Relaxed structures: I41md TaAs(001) on Fd-3m MgCu2(100)

2 cells of TaAs(001) on 1 of MgCu2(100), with [110] along [011]; the film is strained by +0.9% and +0.9% in the plane and −0.6% along its normal. The learned potential PET-MAD placed the film on the substrate, for up to three pairs of terminations. DFT then relaxed up to 6 Å on each side of the interface, with the rest of the substrate held and the rest of the film rigid, and the same atoms of each slab alone.

The interface (8 As, 14 Cu, 7 Mg and 8 Ta atoms), relaxed in r2SCAN+rVV10:
37
Lattice="4.9071 0 0 0 4.9071 0 0 0 35.84" pbc="T T F"
Cu 4.903 1.273 6.886
Cu 4.906 3.638 6.887
Mg 2.447 2.456 7.554
Cu 1.227 0 8.496
Cu 3.673 0 8.489
Mg 4.904 2.452 9.357
Cu 2.452 1.229 10.191
Cu 2.453 3.679 10.193
Mg 4.906 4.905 11.071
Cu 1.227 2.454 11.909
Cu 3.68 2.454 11.909
Mg 2.453 0 12.764
Cu 4.904 1.223 13.64
Cu 0.002 3.684 13.64
Mg 2.452 2.454 14.514
Cu 1.261 0.007 15.343
Cu 3.642 4.901 15.341
Mg 4.906 2.457 16.201
Cu 2.459 1.268 17.183
Cu 2.446 3.644 17.189
Mg 4.902 0.004 17.665
Ta 4.895 2.459 19.353
Ta 2.445 0.008 19.493
As 4.897 0.006 20.335
As 2.442 2.461 20.282
Ta 1.227 1.234 22.267
Ta 3.658 3.687 22.267
As 3.675 1.235 23.216
As 1.21 3.687 23.216
Ta 4.896 0.007 25.151
Ta 2.443 2.461 25.151
As 2.444 0.008 26.119
As 4.897 2.461 26.119
Ta 3.67 1.237 28.117
Ta 1.217 3.691 28.117
As 1.214 1.236 29.066
As 3.667 3.689 29.066

The strained slab of I41md TaAs(001) alone (8 As and 8 Ta atoms), relaxed in r2SCAN+rVV10:
16
Lattice="4.9071 0 0 0 4.9071 0 0 0 22.4" pbc="T T F"
Ta 2.433 0.01 6.46
Ta 4.887 2.464 6.46
As 4.887 0.011 6.888
As 2.434 2.464 6.889
Ta 1.212 1.232 8.95
Ta 3.665 3.685 8.95
As 3.665 1.232 9.936
As 1.211 3.686 9.936
Ta 4.892 0.006 11.887
Ta 2.438 2.459 11.887
As 2.439 0.006 12.855
As 4.893 2.46 12.855
Ta 3.666 1.235 14.853
Ta 1.212 3.689 14.853
As 1.209 1.234 15.802
As 3.663 3.688 15.802

The interface (8 As, 14 Cu, 7 Mg and 8 Ta atoms), relaxed in r2SCAN+rVV10:
37
Lattice="4.9071 0 0 0 4.9071 0 0 0 35.84" pbc="T T F"
Mg 2.453 4.9 6.725
Cu 0.003 1.243 7.488
Cu 0.002 3.662 7.487
Mg 2.45 2.449 8.362
Cu 1.223 4.904 9.198
Cu 3.679 4.904 9.191
Mg 4.905 2.452 10.07
Cu 2.455 1.221 10.921
Cu 2.454 3.681 10.919
Mg 4.905 4.906 11.785
Cu 1.227 2.454 12.627
Cu 3.68 2.454 12.627
Mg 2.452 0 13.519
Cu 4.884 1.235 14.353
Cu 4.899 3.673 14.356
Mg 2.434 2.461 15.25
Cu 1.209 0.018 16.029
Cu 3.72 4.886 16.088
Mg 4.848 2.446 17.294
Cu 2.456 1.22 17.67
Cu 2.39 3.717 17.706
Ta 4.407 4.856 19.472
Ta 1.88 2.376 19.769
As 4.346 2.401 20.471
As 1.942 4.832 20.471
Ta 3.14 1.157 22.449
Ta 0.696 3.605 22.443
As 0.687 1.152 23.389
As 3.147 3.61 23.393
Ta 4.37 2.38 25.329
Ta 1.916 4.834 25.329
As 1.917 2.381 26.297
As 4.37 4.834 26.297
Ta 0.69 1.156 28.295
Ta 3.143 3.61 28.295
As 3.14 1.155 29.243
As 0.687 3.608 29.243
